Relaxed structures: Pnma SrCaSn(001) on P42/mnm GeO2(101)

1 cell of SrCaSn(001) on 2 of GeO2(101), with [010] along [10-1]; the film is strained by +4.5% and +2.2% in the plane and −2.5% along its normal. The learned potential PET-MAD placed the film on the substrate, for up to three pairs of terminations. DFT then relaxed up to 6 Å on each side of the interface, with the rest of the substrate held and the rest of the film rigid, and the same atoms of each slab alone.

The strained slab of Pnma SrCaSn(001) alone (10 Ca, 10 Sn and 10 Sr atoms), relaxed in r2SCAN+rVV10:
30
Lattice="0 5.2558 0 -8.7991 0 0 0 0 35.84" pbc="T T F"
Sr -4.076 2.485 7.059
Sn -2.115 5.109 7.744
Ca -7.732 5.111 7.784
Ca -1.187 2.483 9.245
Sn -6.702 2.488 9.421
Sr -4.255 5.109 10.285
Sr -8.67 5.111 11.554
Sn -2.382 2.482 12.253
Ca -5.703 2.482 12.56
Ca -3.1 5.105 13.924
Sn -6.421 5.107 14.233
Sr -0.185 2.477 14.935
Sr -4.582 2.471 16.228
Sn -2.019 5.102 16.932
Ca -7.499 5.104 17.24
Ca -1.304 2.48 18.607
Sn -6.78 2.479 18.913
Sr -4.218 5.111 19.618
Sr -8.618 5.11 20.91
Sn -2.382 2.482 21.614
Ca -5.703 2.482 21.921
Ca -3.1 5.105 23.285
Sn -6.421 5.107 23.595
Sr -0.141 2.481 24.3
Sr -4.548 2.477 25.553
Sn -2.077 5.105 26.416
Ca -7.594 5.105 26.612
Sn -6.664 2.477 28.115
Ca -1.05 2.474 28.066
Sr -4.686 5.107 28.78
